Relaxed structures: amorphous SiO2/HfO2 with an oxide layer of 50% Ba and 50% Cs

Each slab has the added oxide between SiO2 below and HfO2 above. Learned potentials melted, quenched and relaxed it. DFT then relaxed only its middle, for up to 12 steps.

A slab (Ba4Cs4Hf24O102Si24), relaxed in r2SCAN:
158
Lattice="10.5 0 0 0 10.5 0 0 0 30" pbc="T T F"
O 1.528 5.65 5.221
O 10.086 7.745 5.32
O 2.357 2.89 5.422
O 7.409 8.107 5.408
O 4.692 8.739 5.361
O 2.846 0.21 5.469
O 0.362 1.265 5.496
O 3.949 4.829 5.846
O 2.122 8.178 5.84
Si 0.961 7.053 5.902
O 8.904 10.155 5.89
Si 1.901 1.433 5.984
Si 2.369 4.428 5.976
Si 8.849 8.543 6.041
O 8.444 2.309 6.121
O 6.804 4.389 6.134
Si 3.306 9.261 6.068
Si 5.981 8.136 6.172
Si 9.491 1.085 6.341
Si 5.364 5.053 6.615
O 5.612 6.641 6.655
Si 8.04 3.655 6.945
O 9.398 4.539 7.197
O 1.598 4.3 7.431
O 0.579 6.617 7.419
O 6.166 9.104 7.48
O 1.927 1.31 7.617
O 8.875 8.168 7.615
O 3.611 9.394 7.667
O 9.86 1.13 7.929
Si 0.256 5.11 7.935
O 5.057 4.369 8.046
O 7.438 3.297 8.422
Si 4.966 9.235 8.558
Si 0.757 1.27 8.733
O 7.864 10.478 8.903
Si 8.694 9.079 8.986
Si 6.084 3.659 9.203
Cs 3.177 6.01 9.276
O 10.28 9.347 9.338
O 5.442 10.483 9.44
O 0.243 5.068 9.52
O 4.351 8.357 9.802
Si 6.765 0.781 9.903
O 5.923 2.227 9.886
O 8 8.113 10.098
O 0.978 1.684 10.168
O 6.114 4.811 10.295
Si 0.381 8.882 10.807
O 1.943 9.248 10.757
O 0.269 7.252 10.956
Si 0.342 5.628 11.075
O 7.672 0.871 11.232
Si 3.497 8.834 11.255
O 6.13 7.008 11.612
Si 7.518 7.851 11.649
O 1.787 5.224 11.704
Si 5.922 5.399 11.802
O 9.888 9.674 11.828
O 9.659 4.887 11.85
O 3.223 7.357 11.921
O 4.404 5.093 12.246
O 4.142 9.89 12.172
O 7.351 9.232 12.434
Si 8.465 10.45 12.376
O 8.531 7.009 12.548
Si 2.997 5.917 12.646
O 7.087 4.842 12.776
Si 8.636 5.437 13.023
Cs 1.021 1.785 13.301
O 8.795 0.677 13.697
O 2.728 5.933 14.182
O 9.158 5.294 14.48
Cs 5.225 8.051 14.494
Cs 0.531 8.26 15.293
O 1.255 0.632 15.946
Ba 8.134 0.747 16.295
Ba 7.576 4.99 16.505
Ba 4.071 0.252 16.581
Ba 3.292 5.443 16.721
O 6.33 9.409 16.711
O 6.372 2.61 16.926
O 2.867 8.051 16.903
Si 1.102 1.847 16.963
O 10.136 2.582 16.993
O 2.489 2.749 16.976
O 5.705 6.664 17.108
Hf 6.359 8.13 18.235
O 8.219 6.817 18.491
O 1.153 1.452 18.614
O 4.453 1.454 18.733
O 0.844 6.814 18.685
O 8.207 9.367 18.713
O 8.084 1.576 18.78
O 4.507 4.065 18.779
O 8.057 4.083 18.813
Hf 2.555 8.172 18.808
O 4.506 9.109 18.811
O 0.865 9.35 18.764
Hf 6.264 2.689 18.899
O 1.079 4.019 18.898
Hf 9.746 2.806 19.11
Hf 2.837 2.768 19.175
Hf 9.738 8.02 19.227
O 3.045 6.45 19.776
O 6.16 6.58 20.022
Hf 7.953 5.524 20.243
Hf 4.593 0.038 20.314
Hf 1.044 0.17 20.336
Hf 7.994 0.151 20.3
Hf 1.018 5.439 20.261
O 6.252 1.3 20.436
Hf 4.642 5.346 20.361
O 9.861 1.343 20.504
O 2.758 1.321 20.583
O 9.713 6.594 20.637
O 6.318 4.073 20.74
O 9.798 4.105 20.731
O 2.719 9.273 20.716
O 6.33 9.34 20.75
O 2.795 4.101 20.797
O 9.778 9.315 20.815
O 1.038 5.225 22.423
O 4.536 5.225 22.42
O 8.036 5.227 22.423
O 1.034 10.476 22.424
O 4.535 10.475 22.425
O 8.038 10.478 22.425
O 1.04 2.699 22.619
O 4.538 2.698 22.62
O 8.038 2.7 22.618
O 1.042 7.95 22.621
O 4.538 7.949 22.621
O 8.038 7.95 22.619
Hf 2.789 3.813 22.907
Hf 6.288 3.814 22.906
Hf 9.789 3.814 22.905
Hf 2.791 9.064 22.91
Hf 6.288 9.064 22.91
Hf 9.79 9.063 22.908
Hf 1.039 1.227 24.008
Hf 4.539 1.228 24.01
Hf 8.039 1.228 24.008
Hf 1.04 6.477 24.007
Hf 4.538 6.476 24.007
Hf 8.037 6.478 24.007
O 2.789 2.377 24.437
O 6.289 2.376 24.434
O 9.789 2.373 24.431
O 2.79 5.185 24.377
O 6.287 5.184 24.377
O 9.787 5.182 24.378
O 2.789 7.625 24.439
O 6.288 7.625 24.436
O 9.789 7.622 24.431
O 2.786 10.436 24.38
O 6.288 10.435 24.38
O 9.789 10.431 24.38

A slab (Ba4Cs4Hf24O102Si24), relaxed in r2SCAN:
158
Lattice="10.5 0 0 0 10.5 0 0 0 30" pbc="T T F"
O 2.196 9.582 5.128
O 3.457 1.497 5.268
O 4.907 9.695 5.287
O 2.229 6.995 5.413
O 3.56 4.339 5.511
O 10.252 8.343 5.644
Si 3.481 10.419 5.699
Si 1.383 8.343 5.847
O 7.583 8.795 5.898
Si 3.714 2.834 6.197
Si 2.72 5.62 6.177
O 10.402 2.577 6.408
Si 6.082 9.27 6.363
O 9.355 0.16 6.484
O 1.267 4.969 6.498
Si 9.071 9.065 6.554
O 5.261 2.635 6.718
O 6.335 0.138 7.179
Si 0.986 3.529 7.172
O 5.471 8.047 7.227
Si 9.438 1.567 7.264
O 2.467 2.821 7.294
O 3.37 10.364 7.339
O 7.912 2.169 7.417
O 3.667 6.087 7.424
Si 6.341 1.71 7.534
O 1.453 8.596 7.453
O 9.073 8.654 8.143
Si 4.519 7.212 8.236
Si 2.511 9.425 8.357
O 0.241 3.894 8.545
O 10.253 1.353 8.658
O 9.43 6.233 8.884
O 3.45 8.221 8.947
O 5.957 1.706 9.1
Si 8.888 7.651 9.356
O 1.837 10.366 9.435
O 5.187 6.465 9.508
Si 10.117 4.955 9.633
O 7.33 7.736 9.672
Si 0.78 1.053 9.899
Cs 3.601 3.799 10.173
Si 6.659 1.522 10.567
O 1.404 2.291 10.587
O 8.934 4.294 10.555
O 0.731 5.731 10.589
Si 6.247 7.047 10.622
O 8.181 1.007 10.662
O 9.655 7.896 10.745
O 6.552 3.105 11.019
O 0.004 0.073 11.062
O 5.702 0.505 11.42
O 6.807 5.726 11.397
Si 7.581 4.278 11.476
Si 0.268 7.011 11.546
O 5.676 8.207 11.591
O 1.362 8.174 11.872
Si 9.015 0.27 12.007
Si 6.128 9.677 12.33
O 7.769 9.695 12.268
Si 0.923 9.712 12.36
O 9.195 1.658 12.88
O 10.175 6.381 12.882
O 7.823 3.924 13.026
O 2.127 10.45 12.999
O 9.978 9.726 13.106
Si 8.886 2.949 13.8
O 5.691 9.616 13.834
O 10.215 3.901 13.955
Cs 3.584 7.661 14.048
Si 10.179 5.568 14.343
Ba 1.802 2.219 14.351
Ba 8.242 8.442 14.71
O 8.72 5.86 14.944
O 8.246 2.443 15.205
O 0.92 5.96 15.241
O 0.072 1.294 15.666
Cs 5.626 3.933 15.848
Si 9.173 1.564 16.344
O 2.651 3.584 16.352
O 5.159 6.758 16.508
O 8.401 0.148 16.727
O 9.772 8.062 16.709
Cs 5.462 0.184 17.287
Ba 9.038 5.497 17.407
Ba 1.777 7.291 17.506
O 9.164 2.567 17.633
Hf 9.164 9.241 18.099
Hf 2.494 3.783 18.213
Hf 5.497 6.625 18.348
O 7.414 7.59 18.508
O 6.782 4.845 18.557
O 4.122 2.644 18.657
O 0.822 5.208 18.845
O 10.394 0.188 18.851
O 3.784 5.409 18.859
O 4.349 8.294 19.024
O 1.225 2.557 19.064
O 0.145 8.238 19.281
Hf 9.899 2.136 19.486
O 7.729 9.777 19.602
O 7.684 2.363 19.988
O 2.845 0.506 20.209
Hf 7.29 4.396 20.403
Hf 4.013 2.096 20.485
O 8.75 6.046 20.468
Hf 7.549 7.758 20.528
O 5.943 6.156 20.632
Hf 4.062 9.458 20.635
Hf 0.452 9.706 20.638
O 5.446 0.663 20.684
Hf 0.269 5.474 20.722
O 9.643 3.729 20.942
Hf 3.875 5.378 20.919
Hf 7.507 0.641 20.979
O 9.573 0.842 21.093
O 2.761 3.591 21.131
O 2.142 6.182 21.098
O 5.57 3.546 21.222
O 9.275 8.622 21.334
O 5.902 8.679 21.318
O 2.244 8.797 21.26
O 0.564 4.765 22.879
O 4.063 4.763 22.881
O 7.565 4.765 22.88
O 0.563 10.013 22.861
O 4.06 10.012 22.861
O 7.562 10.012 22.863
O 0.565 2.242 23.07
O 4.068 2.239 23.07
O 7.567 2.241 23.071
O 0.564 7.486 23.062
O 4.065 7.487 23.064
O 7.564 7.486 23.063
Hf 2.314 8.604 23.346
Hf 5.815 8.603 23.346
Hf 9.315 8.602 23.346
Hf 2.317 3.356 23.366
Hf 5.816 3.355 23.366
Hf 9.315 3.357 23.366
Hf 0.566 0.767 24.449
Hf 4.066 0.765 24.449
Hf 7.566 0.767 24.45
Hf 0.564 6.023 24.459
Hf 4.064 6.024 24.46
Hf 7.564 6.023 24.46
O 2.312 4.731 24.834
O 5.814 4.732 24.834
O 9.313 4.731 24.835
O 2.316 9.978 24.814
O 5.813 9.978 24.813
O 9.318 9.976 24.814
O 2.316 1.917 24.885
O 5.818 1.916 24.888
O 9.316 1.915 24.888
O 2.313 7.173 24.879
O 5.814 7.173 24.881
O 9.314 7.172 24.881

A slab (Ba4Cs4Hf24O102Si24), relaxed in r2SCAN:
158
Lattice="10.5 0 0 0 10.5 0 0 0 30" pbc="T T F"
O 2.8 1.732 5.106
O 3.78 4.45 5.199
O 2.109 9.531 5.339
O 5.702 6.305 5.454
O 2.849 6.98 5.531
Si 3.501 2.99 5.889
Si 4.111 5.93 5.85
O 8.087 7.658 5.925
Si 2.239 0.499 6.037
O 0.204 7.961 6.237
Si 1.842 8.138 6.18
O 8.111 5.045 6.327
Si 7.133 6.383 6.327
O 4.866 2.257 6.379
O 9.102 10.183 6.442
O 0.777 1.049 6.464
Si 9.228 8.556 6.694
O 8.94 2.442 6.752
Si 9.775 1.052 7.051
O 2.535 3.349 7.153
O 3.264 0.193 7.318
Si 8.142 3.76 7.352
O 4.159 5.885 7.474
O 6.579 3.515 7.63
O 2.259 8.384 7.749
Si 5.511 2.351 7.853
O 6.653 6.576 7.869
O 4.837 8.443 7.883
Si 3.508 9.333 8.212
Si 5.133 6.892 8.317
O 8.918 8.432 8.285
O 6.283 1.079 8.499
O 9.939 0.973 8.671
Si 2.794 3.078 8.722
O 4.367 2.756 8.922
O 8.663 4.085 8.863
O 1.846 1.917 9.279
O 2.322 4.431 9.594
O 3.479 9.853 9.714
Si 0.432 1.432 9.915
O 4.929 6.701 9.882
Si 8.729 8.524 9.855
Si 6.865 0.685 9.981
O 7.745 9.818 10.065
Si 1.597 5.753 10.172
Si 8.698 3.307 10.298
O 7.638 2.065 10.448
O 8.178 7.07 10.39
O 10.184 2.73 10.563
O 10.118 8.662 10.631
O 0.089 5.735 10.687
O 2.581 6.744 10.933
O 5.638 0.386 10.963
O 0.708 0.359 11.054
Si 4.123 10.207 11.204
O 8.365 4.52 11.321
Si 9.043 6.012 11.311
Si 4.171 7.115 11.264
O 4.464 8.649 11.671
Si 0.075 9.583 11.928
O 3.394 0.644 12.196
O 4.773 6.2 12.413
Cs 5.172 3.201 12.503
O 1.224 8.747 12.723
O 9.02 6.649 12.759
O 9.385 10.062 12.839
Ba 7.193 8.775 13.34
O 2.929 7.096 13.966
Si 4.438 6.446 14.084
Cs 1.375 1.23 14.228
Si 1.557 7.958 14.166
Si 9.37 6.389 14.422
O 0.461 6.78 14.452
O 5.432 7.571 14.65
O 4.633 4.99 14.68
O 8.944 4.95 14.87
O 8.515 7.584 15.12
O 1.63 9.015 15.356
Cs 6.796 2.185 16.127
Ba 6.758 5.865 16.396
Cs 2.732 4.047 16.722
Ba 3.85 8.854 16.968
Ba 9.853 9.082 16.964
O 8.558 0.618 17.339
O 4.708 0.782 17.285
O 4.677 6.404 17.439
O 6.639 2.243 18.988
O 2.986 2.261 19.122
O 6.687 5 19.143
O 2.896 7.534 19.128
O 6.824 7.491 19.071
O 10.076 7.5 19.113
O 10.239 2.205 19.156
O 3.014 10.208 19.182
O 6.577 10.226 19.221
O 10.306 10.184 19.216
Hf 4.87 1.01 19.273
Hf 8.365 1.007 19.29
O 3.017 5.029 19.299
O 10.113 5.028 19.263
Hf 4.824 6.245 19.392
Hf 1.381 1.078 19.687
Hf 1.319 6.299 19.715
Hf 8.384 6.292 19.713
Hf 6.604 3.573 20.646
Hf 3.146 3.593 20.739
Hf 10.1 3.57 20.714
Hf 3.108 8.89 20.726
Hf 6.614 8.884 20.687
O 4.873 2.472 20.81
O 8.356 2.496 20.833
O 4.862 7.751 20.758
Hf 10.098 8.9 20.765
O 1.372 2.481 21.112
O 4.88 4.972 21.132
O 1.308 7.724 21.091
O 8.386 7.712 21.093
O 4.819 10.233 21.126
O 8.403 10.242 21.078
O 1.337 4.993 21.229
O 8.345 4.978 21.218
O 1.377 10.247 21.234
O 3.111 3.836 22.854
O 6.611 3.835 22.856
O 10.11 3.837 22.858
O 3.111 9.084 22.855
O 6.61 9.085 22.856
O 10.109 9.086 22.854
O 10.112 6.364 23.048
O 3.111 1.112 23.05
O 6.611 1.113 23.052
O 10.11 1.113 23.052
O 3.111 6.363 23.052
O 6.612 6.362 23.052
Hf 1.36 0 23.337
Hf 4.861 -0.001 23.339
Hf 8.36 0.001 23.339
Hf 4.861 5.25 23.34
Hf 8.361 5.249 23.339
Hf 1.36 5.25 23.34
Hf 3.111 2.586 24.438
Hf 6.611 2.587 24.44
Hf 10.111 2.586 24.44
Hf 3.111 7.836 24.439
Hf 6.612 7.835 24.439
Hf 10.111 7.835 24.438
O 1.364 3.88 24.812
O 4.857 3.88 24.813
O 8.357 3.882 24.814
O 1.359 9.13 24.81
O 4.86 9.13 24.812
O 8.359 9.13 24.812
O 1.36 1.439 24.862
O 4.861 1.44 24.864
O 8.361 1.441 24.864
O 1.36 6.689 24.864
O 4.862 6.69 24.864
O 8.363 6.689 24.864

A slab (Ba4Cs4Hf24O102Si24), relaxed in r2SCAN:
158
Lattice="10.5 0 0 0 10.5 0 0 0 31" pbc="T T F"
O 2.996 5.014 5.492
O 5.246 6.572 5.832
O 5.366 3.873 5.892
Si 4.455 5.193 6.194
O 7.318 8.254 6.427
O 0.257 4.085 6.456
O 7.016 1.911 6.631
Si 1.819 4.564 6.559
O 10.146 8.079 6.781
Si 5.887 7.631 6.917
O 3.101 0.407 7.013
O 2.465 3.141 7.08
Si 5.922 2.995 7.152
O 1.563 6.036 7.223
O 4.772 8.794 7.17
Si 8.675 8.676 7.265
O 8.685 10.321 7.314
O 2.119 8.527 7.599
Si 8.118 1.306 7.665
Si 0.922 7.451 7.662
Si 3.418 9.474 7.746
Si 3.167 1.871 7.761
O 9.255 2.443 7.776
O 4.739 2.2 7.909
Si 10.026 3.853 7.909
O 4.248 5.209 7.852
O 6.521 4.073 8.243
O 9.201 5.213 8.31
O 6.17 6.789 8.29
O 8.483 7.932 8.69
Si 5.619 5.339 8.763
O 7.323 1.287 9.08
O 0.644 3.569 9.063
O 2.486 1.594 9.216
Si 9.276 6.598 9.209
O 0.328 7.123 9.155
O 3.622 9.763 9.348
O 0.496 0.773 9.948
Si 2.154 0.165 10.109
Si 0.353 2.367 10.164
O 5.313 5.059 10.325
O 9.254 2.623 10.39
Si 7.855 1.865 10.574
Cs 2.406 5.652 10.614
O 8.854 6.44 10.743
O 1.554 9.179 10.693
O 6.833 2.998 11.031
Cs 6.416 8.705 11.082
O 2.522 0.829 11.545
O 1.043 3.067 11.481
Si 5.579 3.868 11.542
O 4.375 2.733 11.567
O 8.061 0.773 11.794
Si 0.933 9.052 12.181
Si 9.436 6.51 12.303
O 0.297 7.512 12.321
Si 3.646 1.538 12.405
O 10.016 4.989 12.501
O 10.337 10.174 12.552
O 4.532 0.177 12.787
Si 0.174 3.533 12.778
O 5.734 4.588 12.919
Si 9.197 0.727 13.073
O 9.699 2.313 13.154
O 8.35 6.947 13.336
O 4.525 7.994 13.28
O 2.17 9.114 13.267
Si 3.799 9.378 13.549
O 3.124 2.1 13.809
O 1.208 3.897 13.959
Ba 2.293 6.377 14.415
O 8.694 0.367 14.519
Ba 6.214 6.343 14.674
Cs 6.276 1.842 14.834
Si 2.333 3.073 14.892
O 3.849 9.856 15.113
O 3.309 4.231 15.394
O 1.569 2.173 15.956
O 4.133 7.421 16.165
Si 4.344 9.037 16.428
O 5.904 9.377 16.689
O 1.385 6.595 16.754
Ba 10.419 0.605 16.911
O 6.715 5.616 17.238
Ba 9.466 6.002 17.629
O 3.26 9.306 17.625
Cs 3.921 2.394 17.712
Hf 2.956 6.923 17.799
O 8.297 0.207 18.543
Hf 6.782 9.389 18.544
O 3.708 5.354 18.764
Hf 5.981 6.024 18.947
O 7.577 7.573 18.91
O 4.977 7.855 19.003
O 5.342 0.141 19.107
O 10.063 4.165 19.11
O 2.272 7.734 19.459
O 5.655 4.036 19.561
O 10.055 7.612 19.634
O 0.233 0.627 19.663
Hf 3.57 9.296 19.802
O 3.248 0.799 20.112
Hf 8.851 0.556 20.524
Hf 3.467 4.443 20.62
O 7.333 5.747 20.634
O 1.958 3.005 20.689
O 7.296 9.597 20.653
Hf 0.244 4.164 20.837
Hf 8.412 7.622 20.804
O 7.245 1.978 20.863
O 1.823 5.61 20.932
Hf 5.514 0.786 20.953
Hf 0.999 7.578 21.001
Hf 1.538 0.947 21.102
O 1.907 9.413 21.201
Hf 6.551 3.977 21.274
O 9.989 2.283 21.486
O 4.748 2.636 21.494
O 4.813 5.555 21.504
O 9.859 6.048 21.529
O 9.697 9.3 21.495
O 4.702 9.508 21.484
O 3.111 0.664 23.097
O 8.362 0.664 23.087
O 3.112 4.143 23.096
O 8.363 4.142 23.088
O 3.124 7.653 23.092
O 8.375 7.653 23.083
O 0.392 0.655 23.293
O 5.64 0.655 23.292
O 0.392 4.148 23.294
O 5.641 4.148 23.292
O 0.403 7.651 23.283
O 5.651 7.652 23.28
Hf 4.524 2.402 23.583
Hf 9.775 2.401 23.576
Hf 4.536 5.901 23.574
Hf 9.788 5.899 23.57
Hf 4.535 9.402 23.576
Hf 9.788 9.402 23.568
Hf 1.866 0.652 24.684
Hf 7.119 0.653 24.675
Hf 1.867 4.148 24.683
Hf 7.119 4.148 24.676
Hf 1.873 7.65 24.677
Hf 7.125 7.651 24.668
O 3.17 5.9 25.047
O 8.42 5.9 25.038
O 3.169 9.404 25.048
O 8.421 9.404 25.037
O 0.718 2.401 25.106
O 3.162 2.404 25.065
O 5.97 2.402 25.105
O 8.412 2.402 25.056
O 0.729 5.904 25.101
O 5.98 5.906 25.096
O 0.728 9.398 25.099
O 5.981 9.399 25.098

A slab (Ba4Cs4Hf24O102Si24), relaxed in r2SCAN:
158
Lattice="10.5 0 0 0 10.5 0 0 0 30" pbc="T T F"
O 10.183 8.895 5.149
O 0.717 1.18 5.372
O 9.416 6.224 5.42
O 10.373 3.712 5.498
O 7.665 4.291 5.77
Si 0.645 10.102 5.844
O 4.187 0.811 5.867
O 5.076 3.48 5.912
Si 9.2 7.764 5.915
O 2.51 2.918 6.049
O 7.568 8.087 5.969
O 2.205 9.547 6
Si 9.216 4.729 6.074
Si 0.905 2.618 6.175
O 4.89 8.663 6.322
Si 3.995 2.358 6.441
Si 6.223 4.49 6.518
O 5.842 6.102 6.479
Si 3.746 9.859 6.54
Si 6.169 7.696 6.778
O 10.27 10.38 7.177
O 9.73 7.758 7.45
O 9.373 4.705 7.704
O 0.59 2.769 7.795
O 6.368 3.982 8.046
O 4.166 2.169 8.061
Si 9.988 9.17 8.191
O 3.679 10.112 8.161
O 6.127 0.39 8.342
O 6.428 7.874 8.401
Si 10.389 3.931 8.717
Si 4.596 0.791 8.823
O 0.977 9.071 8.812
Si 6.918 9.451 8.893
O 8.571 9.499 8.868
O 3.392 5.351 8.989
O 8.891 3.144 9.33
Si 7.446 3.908 9.259
O 7.68 5.534 9.522
O 0.603 4.414 10.004
Si 3.31 6.307 10.173
O 4.402 7.569 10.173
O 4.359 1.034 10.392
Si 1.321 8.63 10.38
O 1.828 7.112 10.483
O 6.49 9.338 10.452
O 6.654 3.295 10.563
Si 7.899 6.061 10.976
Si 5.552 8.169 11.076
O 2.441 9.559 11.111
O 9.328 6.762 11.293
O 10.436 8.959 11.293
Cs 10.02 1.452 11.449
O 6.622 6.987 11.57
O 3.526 5.707 11.748
Si 4.303 1.734 11.843
O 3.479 3.123 12.043
O 7.857 4.879 12.072
Si 6.739 3.405 12.207
O 4.851 8.919 12.326
O 5.751 2.022 12.445
Ba 0.844 5.003 12.35
Si 9.716 7.942 12.387
Si 3.344 9.541 12.468
O 3.527 0.64 12.801
Si 3.979 4.544 12.783
O 5.643 4.531 12.943
O 7.885 2.761 13.202
O 8.39 8.001 13.321
O 0.428 7.559 13.409
Hf 7.168 6.302 13.704
O 2.742 8.705 13.688
O 3.168 4.682 14.146
O 10.271 3.294 14.179
Si 8.7 3.376 14.506
Si 1.256 8.636 14.459
Cs 6.582 10.487 14.501
O 0.602 10.069 14.596
O 8.219 4.961 14.728
O 5.935 7.074 14.823
Ba 2.227 1.942 15.043
O 8.152 2.479 15.745
O 1.489 7.832 15.835
O 3.925 0.308 15.898
Ba 3.834 6.677 16.147
Cs 0.374 5.254 16.509
O 3.791 2.841 17.18
Cs 7.649 7.748 17.163
Hf 4.223 0.783 17.687
Hf 8.004 2.24 17.738
Ba 0.702 9.38 17.781
O 9.147 3.755 18.031
O 9.255 0.817 18.101
O 5.299 5.74 18.206
O 5.165 9.473 18.171
O 6.141 1.465 18.324
O 2.352 0.617 18.481
O 2.565 5.42 18.51
Hf 4.094 4.082 18.691
O 9.38 6.117 18.91
O 9.236 9.122 19.498
O 5.957 3.795 19.619
O 3.856 2.416 19.944
Hf 9.456 4.178 19.922
O 0.984 7.765 19.892
O 8.089 2.387 20.001
O 0.374 2.536 20.014
O 7.023 7.62 20.002
Hf 5.54 9.052 20.022
Hf 9.252 0.583 20.129
Hf 5.946 5.892 20.125
Hf 2.423 6.466 20.224
O 4.207 7.578 20.181
Hf 2.023 1.488 20.256
Hf 5.967 1.923 20.333
Hf 9.526 7.362 20.33
O 7.291 0.029 20.701
O 4.377 0.057 20.736
O 4.047 5.104 20.744
O 0.655 0.023 20.753
O 7.805 5.142 20.792
O 0.573 5.25 20.768
O 2.361 1.241 22.368
O 5.86 1.238 22.368
O 9.367 1.243 22.369
O 2.36 6.491 22.366
O 5.864 6.487 22.364
O 9.371 6.493 22.367
O 2.358 3.963 22.564
O 5.86 3.961 22.561
O 9.361 3.964 22.561
O 2.362 9.214 22.567
O 5.861 9.211 22.562
O 9.363 9.214 22.566
Hf 4.108 5.075 22.846
Hf 7.609 5.076 22.849
Hf 0.61 5.08 22.85
Hf 0.612 10.329 22.854
Hf 4.111 10.327 22.853
Hf 7.611 10.325 22.853
Hf 2.357 2.49 23.953
Hf 5.858 2.489 23.953
Hf 9.361 2.493 23.953
Hf 2.361 7.739 23.953
Hf 5.861 7.737 23.951
Hf 9.364 7.742 23.955
O 0.611 1.199 24.326
O 4.109 1.194 24.326
O 7.607 1.194 24.324
O 0.611 6.447 24.327
O 4.112 6.442 24.32
O 7.612 6.444 24.32
O 0.607 3.641 24.38
O 4.109 3.635 24.374
O 7.609 3.636 24.375
O 0.613 8.889 24.383
O 4.113 8.884 24.378
O 7.609 8.886 24.379

A slab (Ba4Cs4Hf24O102Si24), relaxed in r2SCAN:
158
Lattice="10.5 0 0 0 10.5 0 0 0 30" pbc="T T F"
O 1.71 0.561 5.15
O 2.025 3.406 5.278
O 2.77 6.049 5.54
O 9.518 6.581 5.53
O 8.828 3.955 5.589
O 10.242 9.147 5.624
O 4.935 7.755 5.653
O 2.35 8.626 5.658
Si 1.447 2 5.871
O 10.325 1.927 5.994
Si 1.227 9.735 5.994
O 7.623 1.511 6.099
Si 3.375 7.465 6.109
O 7.717 8.217 6.205
Si 2.111 4.739 6.254
Si 9.323 7.994 6.312
Si 8.882 2.516 6.366
Si 9.522 5.212 6.373
Si 6.15 8.318 6.625
O 5.924 9.937 6.717
O 0.576 4.932 6.752
Si 6.875 0.625 7.265
O 2.175 1.933 7.328
O 3.033 4.495 7.549
O 1.116 10.161 7.583
O 8.635 5.38 7.74
O 3.365 7.484 7.734
O 9.944 7.774 7.819
O 8.842 2.826 7.964
O 5.944 7.46 8.005
O 8.086 10.448 8.11
O 5.98 1.523 8.257
Si 1.67 0.915 8.481
Si 8.258 4.146 8.716
Si 4.543 7.228 8.823
O 6.67 3.954 8.939
O 1.241 5.952 8.939
Si 2.579 5.026 9.037
O 0.35 1.554 9.243
Si 0.023 7.046 9.169
Si 5.841 2.619 9.403
O 4.321 3.075 9.354
O 3.958 5.832 9.532
O 2.749 1.002 9.681
Si 7.968 10.402 9.75
O 2.143 3.793 10.048
O 9.24 6.366 9.974
O 9.301 3.899 10.051
O 4.76 8.208 10.082
O 8.425 1.411 10.218
O 6.48 9.998 10.156
Si 3.128 2.499 10.273
O 0.751 7.952 10.31
Si 9.858 2.154 10.388
O 8.991 9.385 10.472
O 6.09 2.26 10.948
Si 9.366 5.257 11.198
Si 5.593 9.064 11.339
O 3.619 2.25 11.787
O 0.318 5.691 11.827
Si 0.64 7.328 11.822
O 10.361 2.321 11.852
O 7.058 8.326 11.933
O 5.022 0.005 12.04
Ba 5.569 5.529 11.982
Si 8.577 9.011 12.035
O 8.151 5.011 12.15
Si 5.141 1.617 12.175
O 9.787 7.958 12.502
O 4.691 8.095 12.472
O 1.989 7.629 12.607
O 8.608 10.234 13.022
Cs 1.421 0.272 13.28
O 5.676 2.261 13.506
Si 3.478 7.574 13.451
Ba 8.302 2.099 13.734
O 3.874 6.039 13.728
O 3.221 8.52 14.703
Cs 6.771 8.01 15.119
Cs 0.405 6.557 15.213
O 9.971 1.979 15.844
Cs 4.482 4.015 15.978
O 7.6 0.026 16.112
O 8.927 4.762 16.603
O 0.195 9.476 16.849
Ba 2.974 9.575 16.927
Hf 9.303 0.442 17.024
O 4.469 1.267 17.235
Hf 10.166 3.402 17.29
O 8.853 7.415 17.329
O 1.293 4.538 17.395
Hf 6.188 0.453 17.568
O 5.555 8.996 17.637
O 7.678 1.872 17.934
O 6.511 4.615 18.285
Hf 8.216 5.769 18.277
O 10.48 1.596 18.432
O 1.761 7.629 18.451
Hf 10.203 8.32 18.461
O 9.006 9.9 18.86
O 9.132 3.841 18.99
O 3.708 5.204 19.021
Hf 1.811 5.637 19.059
O 6.738 7.002 19.273
Ba 3.089 2.33 19.511
O 9.864 6.334 19.489
O 6.269 0.151 19.573
Hf 7.239 2.91 19.606
Hf 5.652 8.768 19.604
O 3.757 9.547 19.561
Hf 5.525 5.4 19.92
O 0.713 9.444 20.102
Hf 10.067 0.691 20.205
O 5.359 3.316 20.171
O 1.066 4.156 20.151
Hf 2.396 8.475 20.437
O 7.723 4.834 20.624
O 8.428 1.795 20.826
Hf 9.786 4.653 20.773
O 4.59 7.186 20.762
O 1.147 1.543 20.926
O 1.485 6.747 20.886
O 2.922 3.177 22.49
O 6.422 3.184 22.496
O 9.915 3.181 22.484
O 2.93 8.425 22.486
O 6.437 8.432 22.489
O 9.921 8.427 22.481
O 2.929 0.65 22.678
O 6.427 0.654 22.685
O 9.923 0.653 22.674
O 2.927 5.898 22.686
O 6.426 5.905 22.692
O 9.925 5.899 22.682
Hf 1.175 1.766 22.963
Hf 4.677 1.769 22.976
Hf 8.175 1.773 22.97
Hf 1.176 7.012 22.968
Hf 4.677 7.016 22.975
Hf 8.179 7.02 22.971
Hf 2.922 4.427 24.078
Hf 6.424 4.434 24.082
Hf 9.922 4.428 24.074
Hf 2.928 9.679 24.068
Hf 6.432 9.682 24.074
Hf 9.927 9.681 24.064
O 1.167 3.131 24.439
O 8.175 3.139 24.448
O 1.176 8.384 24.434
O 4.682 8.385 24.445
O 8.186 8.388 24.447
O 1.178 0.326 24.489
O 4.677 0.326 24.498
O 8.18 0.332 24.496
O 4.67 3.135 24.452
O 1.174 5.575 24.502
O 4.671 5.578 24.506
O 8.176 5.582 24.503
